Relaxed structures: C2/c SrGa4O7(100) on P63/mmc MoS2(0001)

1 cell of SrGa4O7(100) on 6 of MoS2(0001), with [001] along [1-100]; the film is strained by +3.4% and −3.6% in the plane and +0.3% along its normal. The learned potential PET-MAD placed the film on the substrate, for up to three pairs of terminations. DFT then relaxed up to 6 Å on each side of the interface, with the rest of the substrate held and the rest of the film rigid, and the same atoms of each slab alone.

The interface (24 Ga, 24 Mo, 42 O, 48 S and 6 Sr atoms), relaxed in r2SCAN+rVV10:
144
Lattice="0 5.4989 0 -9.5243 0 0 0 0 56" pbc="T T F"
S -7.938 0.918 7.21
S -4.763 0.918 7.21
S -1.589 0.918 7.21
S -6.351 3.667 7.21
S -3.176 3.667 7.21
S -0.001 3.667 7.21
Mo -6.352 1.833 8.765
Mo -3.177 1.833 8.765
Mo -0.002 1.833 8.765
Mo -7.939 4.583 8.765
Mo -4.764 4.583 8.765
Mo -1.59 4.583 8.765
S -7.939 0.918 10.321
S -4.764 0.918 10.321
S -1.589 0.918 10.321
S -6.352 3.668 10.321
S -3.177 3.668 10.321
S -0.002 3.668 10.321
S -6.349 1.833 13.371
S -3.175 1.833 13.371
S 0 1.833 13.371
S -7.937 4.582 13.371
S -4.762 4.582 13.371
S -1.587 4.582 13.371
Mo -7.937 0.916 14.927
Mo -4.762 0.916 14.927
Mo -1.587 0.916 14.927
Mo -6.349 3.666 14.927
Mo -3.175 3.666 14.927
Mo 0 3.666 14.927
S -6.349 1.833 16.482
S -3.175 1.833 16.482
S 0 1.833 16.482
S -7.937 4.582 16.482
S -4.762 4.582 16.482
S -1.587 4.582 16.482
S -7.937 0.916 19.572
S -4.762 0.916 19.572
S -1.587 0.916 19.572
S -6.349 3.666 19.572
S -3.175 3.666 19.572
S 0 3.666 19.572
Mo -6.349 1.833 21.128
Mo -3.175 1.833 21.128
Mo 0 1.833 21.128
Mo -7.937 4.582 21.128
Mo -4.762 4.582 21.128
Mo -1.587 4.582 21.128
S -7.937 0.916 22.683
S -4.762 0.916 22.683
S -1.587 0.916 22.683
S -6.349 3.666 22.683
S -3.175 3.666 22.683
S 0 3.666 22.683
S -3.148 1.843 25.712
S -9.499 1.851 25.733
S -6.333 1.854 25.717
S -4.747 4.593 25.712
S -1.56 4.595 25.714
S -7.922 4.598 25.758
Mo -4.744 0.933 27.265
Mo -1.566 0.919 27.276
Mo -7.906 0.953 27.29
Mo -6.31 3.669 27.286
Mo -3.148 3.686 27.264
Mo -0.009 3.676 27.294
S -9.509 1.841 28.841
S -3.155 1.849 28.797
S -7.924 4.597 28.825
S -4.725 4.603 28.807
S -6.303 1.849 28.855
S -1.591 4.598 28.854
O -3.195 0.077 31.224
Ga -7.75 4.72 31.236
O -4.615 2.831 31.276
O -1.57 2.666 31.424
O -6.207 5.43 31.608
Ga -3.183 1.815 31.698
Ga -4.59 4.567 31.757
O -9.233 0.138 31.887
Ga -0.052 1.992 31.928
O -8.003 2.996 31.885
O -3.216 1.634 33.617
Ga -7.562 2.859 33.727
O -4.401 4.388 33.665
Ga -9.462 5.445 33.767
O -9.158 1.803 33.965
Ga -4.39 2.736 34.499
O -8.12 4.437 34.485
Ga -3.171 5.493 34.469
O -6.148 2.185 34.582
O -1.439 4.927 34.596
Sr -6.733 0.297 36.036
O -4.049 0.316 36.042
O -3.449 3.033 36.047
Sr -0.756 3.063 36.048
O -8.076 1.766 37.533
O -8.921 4.53 37.533
Ga -3.139 0.719 37.58
O -1.431 1.299 37.631
Ga -4.362 3.46 37.576
O -6.07 4.04 37.614
Ga -9.361 0.649 38.242
Ga -7.655 3.39 38.238
O -4.341 1.82 38.501
O -3.156 4.564 38.491
O -9.103 0.558 40.093
O -7.914 3.3 40.084
Ga -4.601 1.724 40.347
Ga -2.896 4.467 40.339
O -1.301 3.815 40.947
O -6.189 1.076 40.968
Ga -7.895 1.661 41.008
O -4.18 3.349 41.05
Ga -9.119 4.403 41.001
O -3.34 0.583 41.057
O -8.811 2.072 42.54
Sr -1.971 2.053 42.534
O -8.211 4.789 42.544
Sr -5.519 4.819 42.546
O -4.159 0.788 44.03
O -3.314 3.523 44.03
O -1.282 0.276 44.071
Ga -7.895 2.424 44.08
O -6.204 3.026 44.069
Ga -9.118 5.167 44.083
Ga -4.61 2.409 44.719
Ga -2.876 5.153 44.716
O -7.94 0.786 45.03
O -9.069 3.534 45.039
O -4.527 2.403 46.553
O -2.967 5.147 46.551
Ga -7.707 0.644 46.878
Ga -9.304 3.392 46.884
O -6.128 0.01 47.536
O -1.362 2.764 47.542
Ga -4.346 0.463 47.623
O -7.968 2.327 47.556
Ga -3.145 3.214 47.623
O -9.044 5.08 47.552
Sr -1.561 0.476 48.497
Sr -5.926 3.224 48.501
O -3.666 1.74 48.784
O -3.828 4.489 48.785

The strained slab of C2/c SrGa4O7(100) alone (24 Ga, 42 O and 6 Sr atoms), relaxed in r2SCAN+rVV10:
72
Lattice="0 5.4989 0 -9.5243 0 0 0 0 30.72" pbc="T T F"
O -1.496 2.667 6.595
O -3.003 0.052 6.652
O -4.529 2.803 6.731
O -6.048 5.417 6.771
Ga -9.474 2.023 6.904
Ga -3.089 1.793 7.014
Ga -4.435 4.558 7.044
O -7.948 2.938 7.32
Ga -7.535 4.786 7.349
O -9.126 0.275 7.351
O -3.047 1.697 9.001
O -4.354 4.449 9.016
Ga -9.482 0.109 9.211
Ga -7.529 2.72 9.173
O -7.886 4.571 9.401
Ga -3.146 0.052 9.845
O -8.936 1.744 9.838
Ga -4.294 2.789 9.819
O -6.034 2.18 9.969
O -1.397 4.937 9.998
Sr -6.727 0.307 11.421
O -4.043 0.326 11.427
O -3.444 3.043 11.431
Sr -0.751 3.073 11.433
O -8.07 1.776 12.918
O -8.915 4.54 12.918
Ga -3.134 0.729 12.964
O -1.425 1.309 13.016
Ga -4.356 3.47 12.961
O -6.064 4.05 12.999
Ga -9.355 0.66 13.627
Ga -7.649 3.4 13.623
O -4.336 1.83 13.886
O -3.151 4.575 13.875
O -9.097 0.568 15.478
O -7.908 3.31 15.469
Ga -4.596 1.735 15.731
Ga -2.891 4.477 15.724
O -1.296 3.825 16.331
O -3.334 0.593 16.441
O -6.183 1.087 16.353
Ga -7.889 1.671 16.392
O -4.175 3.359 16.435
Ga -9.113 4.413 16.386
O -8.806 2.082 17.924
Sr -1.965 2.063 17.918
O -8.206 4.799 17.929
Sr -5.513 4.829 17.93
O -4.153 0.798 19.415
O -3.308 3.533 19.415
O -1.276 0.286 19.456
Ga -7.889 2.434 19.464
O -6.198 3.036 19.454
Ga -9.112 5.177 19.468
Ga -4.605 2.419 20.104
Ga -2.87 5.163 20.101
O -7.934 0.796 20.415
O -9.063 3.544 20.424
O -4.521 2.413 21.938
O -2.961 5.158 21.936
Ga -7.701 0.654 22.263
Ga -9.299 3.402 22.269
O -6.122 0.02 22.921
O -7.963 2.337 22.941
O -1.356 2.774 22.927
O -9.038 5.09 22.937
Ga -4.341 0.473 23.008
Ga -3.14 3.224 23.008
Sr -1.556 0.487 23.882
Sr -5.92 3.234 23.886
O -3.66 1.75 24.169
O -3.822 4.499 24.17

The interface (24 Ga, 24 Mo, 42 O, 48 S and 6 Sr atoms), relaxed in r2SCAN+rVV10:
144
Lattice="0 5.4989 0 -9.5243 0 0 0 0 56" pbc="T T F"
S -7.938 0.918 6.685
S -4.763 0.918 6.685
S -1.589 0.918 6.685
S -6.351 3.667 6.685
S -3.176 3.667 6.685
S -0.001 3.667 6.685
Mo -6.352 1.833 8.241
Mo -3.177 1.833 8.241
Mo -0.002 1.833 8.241
Mo -7.939 4.583 8.241
Mo -4.764 4.583 8.241
Mo -1.59 4.583 8.241
S -7.939 0.918 9.796
S -4.764 0.918 9.796
S -1.589 0.918 9.796
S -6.352 3.668 9.796
S -3.177 3.668 9.796
S -0.002 3.668 9.796
S -6.349 1.833 12.846
S -3.175 1.833 12.846
S 0 1.833 12.846
S -7.937 4.582 12.846
S -4.762 4.582 12.846
S -1.587 4.582 12.846
Mo -7.937 0.916 14.402
Mo -4.762 0.916 14.402
Mo -1.587 0.916 14.402
Mo -6.349 3.666 14.402
Mo -3.175 3.666 14.402
Mo 0 3.666 14.402
S -6.349 1.833 15.958
S -3.175 1.833 15.958
S 0 1.833 15.958
S -7.937 4.582 15.958
S -4.762 4.582 15.958
S -1.587 4.582 15.958
S -7.937 0.916 19.047
S -4.762 0.916 19.047
S -1.587 0.916 19.047
S -6.349 3.666 19.047
S -3.175 3.666 19.047
S 0 3.666 19.047
Mo -6.349 1.833 20.603
Mo -3.175 1.833 20.603
Mo 0 1.833 20.603
Mo -7.937 4.582 20.603
Mo -4.762 4.582 20.603
Mo -1.587 4.582 20.603
S -7.937 0.916 22.159
S -4.762 0.916 22.159
S -1.587 0.916 22.159
S -6.349 3.666 22.159
S -3.175 3.666 22.159
S 0 3.666 22.159
S -9.506 1.83 25.228
S -6.336 1.836 25.235
S -3.157 1.827 25.216
S -7.923 4.581 25.242
S -4.745 4.577 25.233
S -1.563 4.566 25.224
Mo -7.926 0.92 26.79
Mo -4.736 0.922 26.778
Mo -1.575 0.904 26.771
Mo -9.512 3.655 26.796
Mo -6.334 3.665 26.792
Mo -3.146 3.65 26.779
S -6.323 1.824 28.345
S -3.147 1.823 28.341
S -0.007 1.815 28.337
S -7.928 4.595 28.347
S -4.722 4.587 28.32
S -1.574 4.575 28.343
O -8.256 2.735 30.743
Sr -5.978 3.794 31.066
O -3.74 2.658 31.56
O -1.319 4.661 31.69
Ga -9.325 3.79 31.848
O -4.3 5.242 31.846
Ga -7.991 1.42 32.071
Ga -2.926 4.113 32.302
Ga -4.529 1.371 32.541
O -6.298 1.873 32.507
O -7.972 5.073 32.517
O -9.408 2.266 32.956
O -3.017 3.93 34.218
O -4.036 1.176 34.313
Ga -7.522 5.086 34.46
Ga -9.297 2.354 34.771
O -5.918 4.438 35.024
O -7.957 1.181 35.228
Ga -2.993 2.36 35.248
Ga -4.204 5.032 35.177
O -8.748 3.998 35.276
O -1.303 1.863 35.575
Sr -6.639 2.639 36.755
O -3.954 2.659 36.761
O -3.355 5.375 36.765
Sr -0.662 5.405 36.767
Ga -4.268 0.304 38.295
O -5.976 0.883 38.333
O -8.827 1.374 38.252
Ga -3.045 3.061 38.298
O -1.337 3.641 38.35
O -7.981 4.109 38.252
Ga -7.56 0.234 38.957
Ga -9.267 2.992 38.961
O -3.062 1.408 39.209
O -4.247 4.162 39.22
O -7.819 0.143 40.803
O -9.009 2.9 40.812
Ga -2.802 1.311 41.058
Ga -4.507 4.067 41.065
O -1.207 0.659 41.666
Ga -9.024 1.247 41.72
O -6.094 3.419 41.687
Ga -7.8 4.004 41.727
O -4.086 0.193 41.769
O -3.245 2.925 41.775
O -8.117 1.633 43.263
Sr -5.424 1.663 43.264
O -8.717 4.415 43.258
Sr -1.876 4.396 43.252
O -1.246 2.445 44.462
O -3.315 0.313 44.748
Ga -9.08 1.944 44.773
O -4.107 3.131 44.789
Ga -7.854 4.772 44.84
O -6.142 5.369 45.008
Ga -2.777 1.957 45.272
Ga -4.535 4.72 45.573
O -8.027 3.125 45.704
O -9.042 0.373 45.798
O -2.676 2.043 47.085
O -5.773 2.442 47.526
Ga -7.545 2.936 47.475
O -4.108 4.736 47.526
Ga -9.154 0.195 47.715
Ga -4.078 2.888 47.984
Ga -2.746 0.529 48.217
O -7.776 4.561 48.175
O -1.233 5.143 48.311
O -8.314 1.638 48.451
Sr -6.099 0.518 48.92
O -3.832 1.573 49.315

The strained slab of C2/c SrGa4O7(100) alone (24 Ga, 42 O and 6 Sr atoms), relaxed in r2SCAN+rVV10:
72
Lattice="0 5.4989 0 -9.5243 0 0 0 0 32" pbc="T T F"
O -8.218 2.736 6.703
Sr -5.951 3.779 7.08
O -3.743 2.657 7.56
O -1.301 4.649 7.696
Ga -9.307 3.774 7.804
O -4.283 5.236 7.832
Ga -7.978 1.42 8.041
Ga -2.906 4.104 8.296
Ga -4.51 1.36 8.542
O -6.28 1.861 8.484
O -7.949 5.068 8.483
O -9.387 2.259 8.93
O -3.012 3.921 10.21
O -4.027 1.168 10.31
Ga -7.514 5.085 10.438
Ga -9.282 2.352 10.746
O -5.91 4.431 11.001
O -7.942 1.18 11.208
Ga -2.979 2.353 11.242
Ga -4.196 5.021 11.173
O -8.74 3.998 11.254
O -1.287 1.855 11.551
Sr -6.626 2.639 12.745
O -3.942 2.659 12.751
O -3.342 5.375 12.755
Sr -0.649 5.405 12.757
O -8.814 1.374 14.241
O -7.968 4.109 14.242
Ga -4.255 0.304 14.284
O -5.963 0.883 14.323
Ga -3.032 3.061 14.288
O -1.324 3.642 14.339
Ga -7.547 0.234 14.947
Ga -9.254 2.992 14.951
O -3.049 1.408 15.199
O -4.234 4.162 15.209
O -7.806 0.143 16.793
O -8.996 2.9 16.802
Ga -2.789 1.311 17.048
Ga -4.494 4.067 17.055
O -1.194 0.659 17.655
Ga -9.011 1.247 17.71
O -6.081 3.419 17.676
Ga -7.787 4.004 17.716
O -4.073 0.193 17.759
O -3.232 2.925 17.765
O -8.704 4.415 19.248
Sr -1.863 4.396 19.242
O -8.104 1.633 19.253
Sr -5.411 1.663 19.254
O -1.233 2.445 20.451
O -3.302 0.313 20.738
Ga -9.067 1.944 20.763
O -4.094 3.131 20.779
Ga -7.841 4.772 20.83
O -6.129 5.37 20.998
Ga -2.764 1.957 21.262
Ga -4.522 4.72 21.563
O -8.014 3.125 21.693
O -9.029 0.373 21.787
O -2.663 2.043 23.075
O -5.76 2.442 23.515
Ga -7.532 2.936 23.465
O -4.095 4.736 23.515
Ga -9.141 0.196 23.705
Ga -4.065 2.888 23.974
Ga -2.733 0.529 24.206
O -7.763 4.561 24.165
O -1.22 5.143 24.301
O -8.301 1.638 24.441
Sr -6.086 0.518 24.91
O -3.819 1.573 25.304

The interface (24 Ga, 24 Mo, 42 O, 48 S and 6 Sr atoms), relaxed in r2SCAN+rVV10:
144
Lattice="0 5.4989 0 -9.5243 0 0 0 0 56" pbc="T T F"
S -7.938 0.918 7.071
S -4.763 0.918 7.071
S -1.589 0.918 7.071
S -6.351 3.667 7.071
S -3.176 3.667 7.071
S -0.001 3.667 7.071
Mo -6.352 1.833 8.626
Mo -3.177 1.833 8.626
Mo -0.002 1.833 8.626
Mo -7.939 4.583 8.626
Mo -4.764 4.583 8.626
Mo -1.59 4.583 8.626
S -7.939 0.918 10.182
S -4.764 0.918 10.182
S -1.589 0.918 10.182
S -6.352 3.668 10.182
S -3.177 3.668 10.182
S -0.002 3.668 10.182
S -6.349 1.833 13.232
S -3.175 1.833 13.232
S 0 1.833 13.232
S -7.937 4.582 13.232
S -4.762 4.582 13.232
S -1.587 4.582 13.232
Mo -7.937 0.916 14.787
Mo -4.762 0.916 14.787
Mo -1.587 0.916 14.787
Mo -6.349 3.666 14.787
Mo -3.175 3.666 14.787
Mo 0 3.666 14.787
S -6.349 1.833 16.343
S -3.175 1.833 16.343
S 0 1.833 16.343
S -7.937 4.582 16.343
S -4.762 4.582 16.343
S -1.587 4.582 16.343
S -7.937 0.916 19.433
S -4.762 0.916 19.433
S -1.587 0.916 19.433
S -6.349 3.666 19.433
S -3.175 3.666 19.433
S 0 3.666 19.433
Mo -6.349 1.833 20.989
Mo -3.175 1.833 20.989
Mo 0 1.833 20.989
Mo -7.937 4.582 20.989
Mo -4.762 4.582 20.989
Mo -1.587 4.582 20.989
S -7.937 0.916 22.544
S -4.762 0.916 22.544
S -1.587 0.916 22.544
S -6.349 3.666 22.544
S -3.175 3.666 22.544
S 0 3.666 22.544
S -9.522 1.837 25.632
S -6.346 1.837 25.624
S -3.169 1.841 25.639
S -7.934 4.587 25.624
S -4.758 4.585 25.632
S -1.586 4.59 25.639
Mo -7.932 0.92 27.185
Mo -4.764 0.919 27.182
Mo -1.578 0.924 27.195
Mo -9.516 3.669 27.182
Mo -6.349 3.669 27.185
Mo -3.175 3.674 27.195
S -6.353 1.84 28.734
S -3.174 1.839 28.744
S -7.927 4.59 28.733
S -1.581 4.588 28.744
S -9.509 1.837 28.754
S -4.771 4.585 28.753
O -7.009 0.266 31.276
O -7.258 3.016 31.276
Sr -4.867 1.494 31.604
Sr -9.402 4.246 31.601
Ga -7.728 1.52 32.446
Ga -6.54 4.269 32.449
O -2.879 2.451 32.547
O -1.867 5.199 32.545
O -9.502 1.989 32.566
O -4.768 4.74 32.577
Ga -1.56 1.373 33.218
Ga -3.184 4.122 33.225
O -6.358 2.38 33.504
O -7.912 5.131 33.504
O -1.793 1.239 35.061
O -2.945 3.989 35.069
Ga -6.268 2.372 35.347
Ga -7.998 5.125 35.347
O -7.553 1.249 36.046
O -4.674 1.745 35.99
Ga -2.982 2.344 35.999
O -6.714 3.996 36.042
O -0.065 4.495 35.998
Ga -1.754 5.099 35.999
Sr -8.898 2.723 37.538
O -2.067 2.693 37.536
Sr -5.351 5.456 37.526
O -2.667 5.475 37.532
O -6.693 1.427 39.023
O -7.539 4.19 39.023
Ga -1.757 0.379 39.069
O -0.049 0.959 39.121
Ga -2.98 3.12 39.066
O -4.688 3.7 39.104
Ga -7.979 0.31 39.732
Ga -6.272 3.05 39.728
O -2.959 1.48 39.991
O -1.774 4.225 39.98
O -7.721 0.218 41.583
O -6.531 2.96 41.574
Ga -3.219 1.385 41.836
Ga -1.514 4.127 41.829
O -9.443 3.475 42.436
O -1.957 0.243 42.546
O -4.806 0.737 42.458
Ga -6.512 1.321 42.497
O -2.798 3.009 42.54
Ga -7.736 4.063 42.491
O -7.429 1.732 44.029
Sr -0.589 1.713 44.023
O -6.829 4.449 44.034
Sr -4.136 4.479 44.035
O -4.839 2.601 45.489
O -9.471 5.346 45.465
Ga -6.575 1.986 45.644
O -1.94 3.047 45.6
Ga -7.726 4.723 45.618
O -2.99 0.216 46.056
Ga -1.396 4.679 46.243
Ga -3.336 2.066 46.28
O -6.518 0.327 46.444
O -7.823 3.078 46.46
Ga -3.33 0.003 48.121
O -2.915 1.849 48.132
O -1.742 4.512 48.102
Ga -6.433 0.222 48.42
Ga -7.788 2.989 48.454
Ga -1.4 2.768 48.562
O -6.351 1.978 48.722
O -4.815 4.882 48.712
O -7.869 4.731 48.796
O -9.382 2.132 48.906

The strained slab of C2/c SrGa4O7(100) alone (24 Ga, 42 O and 6 Sr atoms), relaxed in r2SCAN+rVV10:
72
Lattice="0 5.4989 0 -9.5243 0 0 0 0 30.72" pbc="T T F"
O -7.047 0.269 6.553
O -7.22 3.02 6.552
Sr -4.95 1.538 6.869
Sr -9.318 4.29 6.865
Ga -7.738 1.543 7.713
Ga -6.531 4.292 7.716
O -9.521 1.993 7.784
O -2.901 2.432 7.768
O -4.748 4.744 7.795
O -1.845 5.18 7.766
Ga -1.574 1.363 8.451
Ga -3.17 4.112 8.457
O -6.361 2.363 8.789
O -7.911 5.112 8.789
O -1.805 1.222 10.294
O -2.933 3.971 10.301
Ga -6.267 2.353 10.626
Ga -7.999 5.105 10.627
O -7.55 1.227 11.323
O -4.667 1.731 11.252
Ga -2.977 2.334 11.252
O -6.718 3.975 11.32
O -0.073 4.482 11.26
Ga -1.76 5.089 11.252
Sr -8.898 2.708 12.795
O -2.067 2.678 12.793
Sr -5.351 5.441 12.783
O -2.667 5.46 12.789
Ga -1.757 0.364 14.326
O -6.694 1.412 14.28
Ga -2.98 3.106 14.323
O -7.539 4.176 14.28
O -0.049 0.944 14.378
O -4.688 3.685 14.361
Ga -7.979 0.295 14.989
Ga -6.272 3.036 14.985
O -2.959 1.465 15.248
O -1.774 4.21 15.237
O -7.721 0.203 16.84
O -6.532 2.945 16.831
Ga -3.219 1.37 17.093
Ga -1.514 4.113 17.086
O -4.806 0.722 17.715
O -9.443 3.461 17.694
Ga -7.736 4.048 17.748
O -1.957 0.228 17.803
Ga -6.513 1.307 17.754
O -2.798 2.995 17.797
O -7.429 1.718 19.286
Sr -0.589 1.699 19.28
O -6.829 4.435 19.291
Sr -4.136 4.465 19.292
O -4.84 2.586 20.746
O -9.471 5.331 20.723
Ga -6.575 1.972 20.901
O -1.941 3.033 20.857
Ga -7.726 4.708 20.875
O -2.991 0.201 21.313
Ga -3.337 2.051 21.537
Ga -1.396 4.664 21.5
O -6.518 0.312 21.701
O -7.823 3.063 21.717
O -2.916 1.834 23.389
O -1.743 4.497 23.359
Ga -3.33 5.487 23.378
Ga -6.433 0.207 23.677
Ga -7.788 2.974 23.711
Ga -1.4 2.753 23.819
O -6.351 1.963 23.979
O -4.815 4.867 23.969
O -7.869 4.717 24.053
O -9.382 2.117 24.163
